Relaxed structures: P21/m V2O5(001) on R3m MoS2(0001)

3 cells of V2O5(001) on 8 of MoS2(0001), with [100] along [1-210]; the film is strained by +3.4% and +1.7% in the plane and −2.1% along its normal. The learned potential PET-MAD placed the film on the substrate, for up to three pairs of terminations. DFT then relaxed up to 6 Å on each side of the interface, with the rest of the substrate held and the rest of the film rigid, and the same atoms of each slab alone.

The interface (32 Mo, 90 O, 64 S and 36 V atoms), relaxed in r2SCAN+rVV10:
222
Lattice="6.3551 0 0 0 11.0074 0 0 0 60.48" pbc="T T F"
S 1.587 0.926 7.918
S 4.764 0.926 7.918
S 3.175 3.678 7.918
S 6.353 3.678 7.918
S 1.587 6.43 7.918
S 4.764 6.43 7.918
S 3.175 9.182 7.918
S 6.353 9.182 7.918
Mo 3.175 0.008 9.473
Mo 6.353 0.008 9.473
Mo 1.586 2.76 9.473
Mo 4.764 2.76 9.473
Mo 3.175 5.512 9.473
Mo 6.353 5.512 9.473
Mo 1.586 8.264 9.473
Mo 4.764 8.264 9.473
S 1.587 0.927 11.027
S 4.764 0.927 11.027
S 3.176 3.679 11.027
S 6.353 3.679 11.027
S 1.587 6.431 11.027
S 4.764 6.431 11.027
S 3.176 9.183 11.027
S 6.353 9.183 11.027
S 0 0 14.061
S 3.178 0 14.061
S 1.589 2.752 14.061
S 4.766 2.752 14.061
S 0 5.504 14.061
S 3.178 5.504 14.061
S 1.589 8.255 14.061
S 4.766 8.255 14.061
Mo 0 1.835 15.616
Mo 3.178 1.835 15.616
Mo 1.589 4.586 15.616
Mo 4.766 4.586 15.616
Mo 0 7.338 15.616
Mo 3.178 7.338 15.616
Mo 1.589 10.09 15.616
Mo 4.766 10.09 15.616
S 0 0 17.171
S 3.178 0 17.171
S 1.589 2.752 17.171
S 4.766 2.752 17.171
S 0 5.504 17.171
S 3.178 5.504 17.171
S 1.589 8.255 17.171
S 4.766 8.255 17.171
S 0 1.835 20.264
S 3.178 1.835 20.264
S 1.589 4.586 20.264
S 4.766 4.586 20.264
S 0 7.338 20.264
S 3.178 7.338 20.264
S 1.589 10.09 20.264
S 4.766 10.09 20.264
Mo 1.589 0.917 21.818
Mo 4.766 0.917 21.818
Mo 0 3.669 21.818
Mo 3.178 3.669 21.818
Mo 1.589 6.421 21.818
Mo 4.766 6.421 21.818
Mo 0 9.173 21.818
Mo 3.178 9.173 21.818
S 0 1.835 23.374
S 3.178 1.835 23.374
S 1.589 4.586 23.374
S 4.766 4.586 23.374
S 0 7.338 23.374
S 3.178 7.338 23.374
S 1.589 10.09 23.374
S 4.766 10.09 23.374
S 1.597 0.919 26.394
S 4.774 0.916 26.394
S 0.008 3.658 26.408
S 3.187 3.655 26.409
S 1.596 6.403 26.388
S 4.772 6.406 26.387
S 0.017 9.167 26.37
S 3.188 9.169 26.374
Mo 0.007 5.5 27.947
Mo 3.181 5.498 27.945
Mo 1.606 8.244 27.918
Mo 4.778 8.252 27.92
Mo 0.012 10.996 27.932
Mo 3.183 10.994 27.935
Mo 1.597 2.742 27.958
Mo 4.776 2.74 27.959
S 1.596 0.897 29.505
S 4.769 0.888 29.492
S 0.01 3.669 29.507
S 3.187 3.664 29.516
S 1.595 6.425 29.499
S 4.766 6.434 29.485
S 0.029 9.154 29.453
S 3.189 9.158 29.487
O 5.85 1.978 32.083
O 5.868 5.59 32.079
O 5.728 9.328 32.137
O 1.744 1.975 33.41
O 1.747 5.642 33.414
O 1.723 9.312 33.393
V 6.294 1.967 33.587
V 6.295 5.63 33.587
V 6.279 9.307 33.606
O 6.228 0.136 34.15
O 6.233 3.798 34.147
O 6.225 7.463 34.14
O 4.299 1.945 34.269
O 4.302 5.618 34.265
O 4.279 9.286 34.301
V 2.781 1.902 34.838
V 2.785 5.57 34.838
V 2.755 9.24 34.838
O 2.465 0.138 35.211
O 2.482 3.805 35.21
O 2.462 7.474 35.21
O 0.514 1.964 35.735
O 0.512 5.628 35.732
O 0.513 9.301 35.724
V 0.205 0.109 36.142
V 0.204 3.772 36.141
V 0.205 7.435 36.137
O 5.031 0.116 36.695
O 5.032 3.784 36.696
O 5.032 7.455 36.691
O 3.114 1.974 36.825
O 3.115 5.646 36.824
O 3.105 9.313 36.83
V 3.086 0.167 37.395
V 3.085 3.838 37.395
V 3.085 7.509 37.395
O 1.256 0.126 37.529
O 1.259 3.796 37.529
O 1.256 7.463 37.527
O 3.47 0.2 38.907
O 5.837 1.85 38.881
O 3.47 3.869 38.907
O 5.837 5.519 38.881
O 3.47 7.538 38.907
O 5.837 9.189 38.881
O 1.674 1.956 40.267
O 1.674 5.625 40.267
O 1.674 9.294 40.267
V 6.224 1.905 40.409
V 6.224 5.574 40.409
V 6.224 9.243 40.409
O 6.176 0.114 40.991
O 6.176 3.783 40.991
O 6.176 7.452 40.991
O 4.247 2.015 41.08
O 4.247 5.684 41.08
O 4.247 9.354 41.08
V 2.741 1.871 41.675
V 2.741 5.54 41.675
V 2.741 9.209 41.675
O 2.448 0.109 42.059
O 2.448 3.778 42.059
O 2.448 7.447 42.059
O 0.475 1.94 42.578
O 0.475 5.61 42.578
O 0.475 9.279 42.578
V 0.177 0.184 42.965
V 0.177 3.853 42.965
V 0.177 7.523 42.965
O 5.03 0.031 43.562
O 5.03 3.7 43.562
O 5.03 7.369 43.562
O 3.099 1.933 43.65
O 3.099 5.603 43.65
O 3.099 9.272 43.65
V 3.048 0.144 44.231
V 3.048 3.813 44.231
V 3.048 7.482 44.231
O 1.242 0.094 44.374
O 1.242 3.763 44.374
O 1.242 7.432 44.374
O 5.799 1.85 45.734
O 5.799 5.519 45.734
O 5.799 9.189 45.734
O 3.433 0.2 45.759
O 3.433 3.869 45.759
O 3.433 7.538 45.759
O 1.636 1.956 47.119
O 1.636 5.625 47.119
O 1.636 9.294 47.119
V 6.196 1.889 47.249
V 6.196 5.558 47.249
V 6.196 9.227 47.249
O 6.135 0.093 47.826
O 6.135 3.762 47.826
O 6.135 7.431 47.826
O 4.223 1.932 47.96
O 4.223 5.601 47.96
O 4.223 9.271 47.96
V 2.707 1.885 48.52
V 2.707 5.554 48.52
V 2.707 9.223 48.52
O 2.403 0.117 48.878
O 2.403 3.786 48.878
O 2.403 7.455 48.878
O 0.392 1.933 49.442
O 0.392 5.602 49.442
O 0.392 9.271 49.442
V 0.093 0.149 49.812
V 0.093 3.818 49.812
V 0.093 7.487 49.812
O 4.938 0.121 50.397
O 4.938 3.79 50.397
O 4.938 7.459 50.397
O 3.019 1.947 50.5
O 3.019 5.616 50.5
O 3.019 9.285 50.5
V 2.963 0.107 51.081
V 2.963 3.776 51.081
V 2.963 7.446 51.081
O 1.152 0.101 51.211
O 1.152 3.77 51.211
O 1.152 7.439 51.211
O 3.366 0.109 52.584
O 3.366 3.778 52.584
O 3.366 7.447 52.584

The strained slab of P21/m V2O5(001) alone (90 O and 36 V atoms), relaxed in r2SCAN+rVV10:
126
Lattice="6.3551 0 0 0 11.0074 0 0 0 33.6" pbc="T T F"
O 5.847 1.971 6.547
O 5.847 5.64 6.547
O 5.847 9.309 6.547
O 1.728 1.991 7.909
O 1.728 5.66 7.909
O 1.728 9.329 7.909
V 6.26 1.978 8.048
V 6.259 5.647 8.048
V 6.26 9.316 8.048
O 6.216 0.146 8.618
O 6.216 3.815 8.618
O 6.216 7.484 8.618
O 4.293 1.962 8.739
O 4.293 5.631 8.739
O 4.293 9.3 8.739
V 2.771 1.913 9.31
V 2.771 5.582 9.31
V 2.771 9.251 9.31
O 2.469 0.152 9.697
O 2.469 3.822 9.697
O 2.469 7.491 9.697
O 0.495 1.978 10.227
O 0.495 5.647 10.227
O 0.495 9.316 10.226
V 0.183 0.065 10.611
V 0.183 3.734 10.612
V 0.183 7.404 10.612
O 5.014 0.118 11.169
O 5.014 3.787 11.169
O 5.014 7.457 11.169
O 3.099 1.993 11.305
O 3.099 5.662 11.305
O 3.099 9.331 11.305
V 3.052 0.19 11.872
V 3.052 3.859 11.872
V 3.052 7.528 11.872
O 1.236 0.148 12.011
O 1.236 3.817 12.011
O 1.236 7.486 12.011
O 3.444 0.222 13.384
O 5.811 1.872 13.358
O 3.444 3.891 13.384
O 5.811 5.541 13.358
O 3.444 7.56 13.384
O 5.811 9.21 13.358
O 1.648 1.977 14.744
O 1.648 5.646 14.744
O 1.648 9.316 14.744
V 6.197 1.927 14.886
V 6.197 5.596 14.886
V 6.197 9.265 14.886
O 6.15 0.136 15.468
O 6.15 3.805 15.468
O 6.15 7.474 15.468
O 4.22 2.037 15.558
O 4.22 5.706 15.558
O 4.22 9.375 15.558
V 2.715 1.892 16.152
V 2.715 5.561 16.152
V 2.715 9.231 16.152
O 2.421 0.13 16.536
O 2.421 3.8 16.536
O 2.421 7.469 16.536
O 0.449 1.962 17.055
O 0.449 5.631 17.055
O 0.449 9.3 17.055
V 0.151 0.206 17.442
V 0.151 3.875 17.442
V 0.151 7.544 17.442
O 5.003 0.053 18.039
O 5.003 3.722 18.039
O 5.003 7.391 18.039
O 3.073 1.955 18.128
O 3.073 5.624 18.128
O 3.073 9.293 18.128
V 3.022 0.166 18.709
V 3.022 3.835 18.709
V 3.022 7.504 18.709
O 1.216 0.116 18.851
O 1.216 3.785 18.851
O 1.216 7.454 18.851
O 3.406 0.222 20.236
O 5.773 1.872 20.211
O 3.406 3.891 20.236
O 5.773 5.541 20.211
O 3.406 7.56 20.236
O 5.773 9.21 20.211
O 1.61 1.977 21.596
O 1.61 5.646 21.596
O 1.61 9.316 21.596
V 6.17 1.911 21.726
V 6.17 5.58 21.726
V 6.17 9.249 21.726
O 6.108 0.115 22.303
O 6.108 3.784 22.303
O 6.108 7.453 22.303
O 4.197 1.954 22.437
O 4.197 5.623 22.437
O 4.197 9.292 22.437
V 2.68 1.906 22.998
V 2.68 5.575 22.998
V 2.68 9.244 22.998
O 2.377 0.138 23.355
O 2.377 3.808 23.355
O 2.377 7.477 23.355
O 0.366 1.954 23.919
O 0.366 5.623 23.919
O 0.366 9.293 23.919
V 0.067 0.171 24.289
V 0.067 3.84 24.289
V 0.067 7.509 24.289
O 4.912 0.143 24.874
O 4.912 3.812 24.874
O 4.912 7.481 24.874
O 2.992 1.969 24.977
O 2.992 5.638 24.977
O 2.992 9.307 24.977
V 2.936 0.129 25.559
V 2.936 3.798 25.559
V 2.936 7.467 25.559
O 1.126 0.123 25.689
O 1.126 3.792 25.689
O 1.126 7.461 25.689
O 3.34 0.131 27.061
O 3.34 3.8 27.061
O 3.34 7.469 27.061
